Relaxed surfaces of Sb3TaO8 (P-1)

Miller indices refer to the conventional cell with roughly a = 6.5 Å, b = 4.9 Å, c = 5.5 Å, alpha = 90.0°, beta = 103.5°, gamma = 68.0°. A slab's termination, or an adsorbate's site, needn't be the most stable one. Unless it was free, the lattice is the bulk crystal's, which may come from another functional.

A (11-1) slab (24 O, 9 Sb and 3 Ta atoms), relaxed in r2SCAN+rVV10:
36
Lattice="6.5231 0 0 3.0367 6.6552 0 0 0 25.9176" pbc="T T F"
O 3.147 2.279 7.49
Sb 1.158 2.107 7.627
O 1.181 0.182 8.056
O 5.75 2.199 9.17
Sb 3.798 2.346 9.323
O 3.995 4.316 9.268
O 3.574 0.367 9.413
O 1.705 2.592 9.531
Ta 5.014 5.89 9.487
O 6.49 4.709 10.279
Sb 6.733 2.784 10.921
O 4.329 6.654 11.019
Sb 7.997 5.908 11.215
O 3.953 2.323 11.265
O 1.859 4.054 11.927
O 6.735 6.261 12.703
O 4.59 4.504 12.771
Ta 3.259 3.079 12.959
Sb 4.777 6.407 12.959
O 1.928 1.654 13.147
O 9.343 6.552 13.215
O 4.659 2.104 13.991
Sb 5.044 0.25 14.703
O 2.565 3.835 14.652
O 5.225 6.16 14.898
Sb 6.308 3.374 14.997
O 6.551 1.45 15.639
Ta 1.504 0.268 16.43
O 4.814 3.566 16.386
O 2.944 5.791 16.504
O 2.523 1.842 16.65
Sb 2.721 3.813 16.595
O 7.291 3.959 16.748
O 5.337 5.976 17.862
Sb 5.36 4.051 18.29
O 3.371 3.88 18.427

A (011) slab (24 O, 9 Sb and 3 Ta atoms), relaxed in r2SCAN+rVV10:
36
Lattice="6.5318 0 0 3.0474 6.6451 0 0 0 25.9362" pbc="T T F"
O 7.043 6.329 7.552
Sb 9.027 6.514 7.681
O 5.956 1.804 8.03
O 6.189 4.219 9.238
O 4.436 6.382 9.179
Ta 6.31 6.177 9.319
O 3.522 1.557 9.456
Sb 5.073 2.703 9.485
O 8.472 6.004 9.568
O 3.65 3.878 10.31
O 5.842 1.955 11.046
Sb 3.36 5.81 10.971
Sb 2.136 2.622 11.245
O 6.281 6.223 11.264
O 8.36 4.516 11.937
O 3.459 2.305 12.689
O 5.588 4.111 12.808
Ta 5.418 2.179 12.968
Sb 6.942 5.501 12.968
O 5.248 0.246 13.128
O 7.378 2.053 13.247
O 5.524 6.486 13.999
Sb 2.168 1.736 14.691
O 7.602 4.78 14.673
O 4.994 2.403 14.89
Sb 3.992 5.193 14.965
O 0.654 0.479 15.626
O 5.411 4.999 16.368
Sb 5.763 1.654 16.452
O 7.314 2.8 16.48
Ta 7.574 4.825 16.617
O 4.647 0.138 16.699
O 2.915 4.621 16.757
O 4.88 2.554 17.906
Sb 4.857 4.488 18.255
O 6.841 4.673 18.384
